Relaxed structures: β-Al0.25In0.5Ga1.25O3/β-Al0.75In0.5Ga0.75O3 on β-Ga2O3(010)

Each layer is strained to the substrate's lattice, and an alloy is one ordered cell. In a superlattice, the layers' middles were held while the interfaces relaxed.

A superlattice of the two layers (Al13Ga29In14O84), relaxed in r2SCAN:
140
Lattice="5.809 0 0 -2.9251 11.8998 0 0 0 21.9888" pbc="T T T"
O 0.193 1.826 0.006
O 2.675 1.864 0.018
In 2.939 3.995 0.022
O 0.063 5.764 0.027
O 2.827 6.122 0.014
In -0.065 7.901 0.012
Ga -1.452 10.908 0.003
O 4.333 0.109 1.578
Al 1.301 1.771 1.579
O 1.476 3.694 1.59
O 4.285 3.85 1.596
Ga 0.002 4.786 1.599
Ga 2.881 7.088 1.591
O -1.413 8.043 1.583
O 1.388 8.15 1.586
Ga 1.615 10.14 1.57
O -1.463 11.856 1.584
Ga 4.35 1.057 3.161
O 0.203 1.839 3.165
O 2.675 1.869 3.167
In 2.941 3.998 3.17
O 0.057 5.756 3.174
O 2.832 6.119 3.167
In -0.08 7.894 3.167
O 0.184 10.029 3.167
O 2.754 10.047 3.164
Ga -1.439 10.923 3.172
O 4.34 0.115 4.749
Al 1.305 1.785 4.749
O 1.483 3.7 4.749
O 4.283 3.84 4.749
Ga 0 4.782 4.749
Ga 2.872 7.082 4.749
O -1.412 8.013 4.749
O 1.377 8.135 4.749
Ga 1.595 10.135 4.749
O -1.459 11.873 4.749
Ga 4.351 1.062 6.332
O 0.203 1.846 6.332
O 2.676 1.874 6.332
In 2.944 4.003 6.332
O 0.05 5.745 6.332
O 2.825 6.119 6.332
In -0.081 7.885 6.332
O 0.179 10.027 6.332
O 2.751 10.049 6.332
Ga -1.443 10.927 6.332
O 4.34 0.118 7.919
Al 1.303 1.781 7.916
O 1.479 3.697 7.912
O 4.284 3.84 7.91
Ga -0.001 4.782 7.909
Ga 2.874 7.084 7.911
O -1.413 8.023 7.913
O 1.381 8.139 7.91
Ga 1.596 10.14 7.912
O -1.459 11.871 7.909
Ga 4.348 1.05 9.516
O 0.203 1.829 9.498
O 2.674 1.863 9.489
In 2.938 3.992 9.487
O 0.064 5.756 9.482
O 2.837 6.114 9.488
In -0.074 7.895 9.489
O 0.188 10.036 9.5
O 2.749 10.061 9.499
Ga -1.439 10.924 9.485
O 4.339 0.138 11.128
Al 1.295 1.763 11.088
O 1.475 3.68 11.075
O 4.291 3.847 11.051
Ga 0.007 4.783 11.053
Ga 2.883 7.086 11.061
O -1.412 8.044 11.069
O 1.392 8.149 11.064
Ga 1.607 10.155 11.087
O -1.456 11.852 11.071
O 0.155 1.784 12.644
O 2.731 1.841 12.631
In 2.95 3.98 12.629
O 0.067 5.761 12.623
O 2.832 6.112 12.633
In -0.059 7.895 12.635
Ga -1.451 10.897 12.644
Al 4.347 1.027 12.667
O 0.197 10.039 12.702
O 2.717 10.078 12.701
O 4.34 0.119 14.201
Al 1.281 1.754 14.207
O 1.47 3.668 14.197
O 4.299 3.849 14.194
Ga 0.012 4.789 14.193
Ga 2.876 7.109 14.194
O -1.406 8.042 14.2
O 1.411 8.208 14.199
Al 1.557 10.174 14.212
O -1.444 11.86 14.202
Al 4.339 0.994 15.755
O 0.146 1.763 15.755
O 2.73 1.828 15.755
In 2.943 3.969 15.755
O 0.081 5.777 15.755
O 2.832 6.117 15.755
In -0.047 7.91 15.755
O 0.207 10.057 15.755
O 2.677 10.111 15.755
Ga -1.466 10.882 15.755
O 4.336 0.115 17.314
Al 1.278 1.742 17.314
O 1.465 3.662 17.314
O 4.297 3.859 17.314
Ga 0.013 4.788 17.314
Ga 2.881 7.113 17.314
O -1.408 8.064 17.314
O 1.417 8.223 17.314
Al 1.568 10.181 17.314
O -1.449 11.844 17.314
Al 4.341 1.012 18.852
O 0.146 1.781 18.866
O 2.731 1.841 18.876
In 2.947 3.983 18.875
O 0.067 5.767 18.88
O 2.822 6.12 18.873
In -0.05 7.898 18.871
O 0.204 10.047 18.862
O 2.684 10.096 18.862
Ga -1.466 10.882 18.878
O 4.339 0.09 20.37
Al 1.292 1.766 20.415
O 1.472 3.683 20.427
O 4.291 3.848 20.448
Ga 0.005 4.787 20.448
Ga 2.873 7.11 20.437
O -1.406 8.037 20.429
O 1.407 8.208 20.433
Al 1.559 10.161 20.407
O -1.45 11.867 20.428
O 0.193 10.044 21.93
O 2.714 10.086 21.932
Ga 4.343 1.031 21.965
